Relaxed surfaces of ErY2CuO6 (C2/m)

Miller indices refer to the conventional cell with roughly a = 12.2 Å, b = 3.6 Å, c = 6.3 Å, beta = 98.4°. A slab's termination, or an adsorbate's site, needn't be the most stable one. Unless it was free, the lattice is the bulk crystal's, which may come from another functional.

A (111) slab (4 Cu, 4 Er, 24 O and 8 Y atoms), relaxed in r2SCAN:
40
Lattice="6.3293 0 0 -0.2669 7.2058 0 0 0 25.6638" pbc="T T F"
O 3.227 1.681 7.664
O 5.851 6.91 7.79
O 3.427 5.669 8.162
Y 1.734 7.17 8.383
Er 5.177 1.519 8.509
Y 2.419 3.558 8.535
Cu 5.242 5.356 8.514
O 0.925 1.861 9.027
O 4.7 3.693 9.116
O 0.695 5.132 9.109
O 2.618 0.08 10.689
O 4.942 1.445 10.66
O 2.331 3.422 10.697
Y 0.99 1.698 11.262
Er 4.347 3.534 11.341
Y 1.296 5.28 11.408
Cu 4.137 7.087 11.376
O 0.018 3.518 12.028
O 5.911 6.922 12.029
O 3.596 5.521 12.1
O 1.677 1.798 13.635
O 3.992 3.199 13.564
O 1.241 5.202 13.636
Cu 3.451 1.633 14.288
Y -0.037 3.44 14.256
Er 3.241 5.186 14.323
Y 0.268 7.022 14.402
O 2.913 0.069 15.003
O 5.237 1.434 14.974
O 5.257 5.298 14.966
O 2.888 5.027 16.548
O 0.564 3.588 16.555
O 0.333 6.859 16.637
Cu 2.346 3.364 17.15
Y 5.169 5.162 17.129
Er 2.411 7.201 17.155
Y 5.854 1.55 17.281
O 4.161 3.051 17.501
O 1.737 1.81 17.874
O 4.361 7.039 18

A (100) slab (3 Cu, 3 Er, 18 O and 6 Y atoms), relaxed in r2SCAN with the first 13 atoms held:
30
Lattice="3.5829 0 0 0 6.2576 0 0 0 31.8258" pbc="T T F"
O 0 4.695 11.887
O 1.791 1.371 12.129
O 1.791 3.401 13.673
Cu 1.791 1.617 14.013
Er 0 4.746 14.013
O 1.791 6.091 14.353
O 1.791 1.863 15.897
O 0 4.797 16.139
Y 1.791 5.921 16.803
Y 0 2.815 17.247
O 1.791 3.939 17.91
O 0 0.615 18.153
O 0 2.645 19.697
O 0 4.225 7.605
Er 1.791 5.538 7.903
O 0 0.671 8.025
Cu 0 2.501 8.177
O 1.791 5.563 9.968
O 0 2.551 10.079
Y 0 0.396 10.804
Y 1.791 3.527 11.261
Cu 0 0.86 20.029
Er 1.791 3.991 20.084
O 0 5.338 20.399
O 0 1.109 21.845
O 1.791 3.859 22.182
Y 0 4.991 23.068
Y 1.791 1.926 23.289
O 1.791 6.071 23.851
O 0 2.946 24.07

A (10-1) slab (4 Cu, 4 Er, 24 O and 8 Y atoms), relaxed in r2SCAN:
40
Lattice="3.5829 0 0 0 12.9477 0 0 0 26.2862" pbc="T T F"
O 0 6.423 7.619
O 1.791 3.208 7.997
Er 1.791 5.42 8.391
O 1.791 10.047 8.416
Y 0 8.344 8.748
Y 0 2.394 8.878
Cu 1.791 11.719 8.991
O 1.791 0.597 9.205
O 1.791 7.279 9.525
O 0 4.549 9.783
O 1.791 11.452 10.733
O 0 8.67 10.962
O 0 2.344 11.16
Y 1.791 0.725 11.606
Cu 0 4.219 11.572
Y 1.791 7.536 11.71
Er 0 10.578 11.874
O 0 6.04 12.108
O 0 12.65 12.435
O 1.791 9.81 12.913
O 0 3.877 13.373
O 1.791 1.037 13.851
O 1.791 7.648 14.178
Er 1.791 3.11 14.412
Y 0 6.151 14.577
Y 0 0.015 14.68
Cu 1.791 9.469 14.714
O 1.791 11.344 15.126
O 1.791 5.018 15.324
O 0 2.235 15.553
O 1.791 9.139 16.503
O 0 6.408 16.761
O 0 0.143 17.082
Cu 0 1.968 17.295
Y 1.791 11.294 17.409
Y 1.791 5.343 17.538
O 0 3.64 17.87
Er 0 8.267 17.895
O 0 10.479 18.289
O 1.791 7.264 18.667
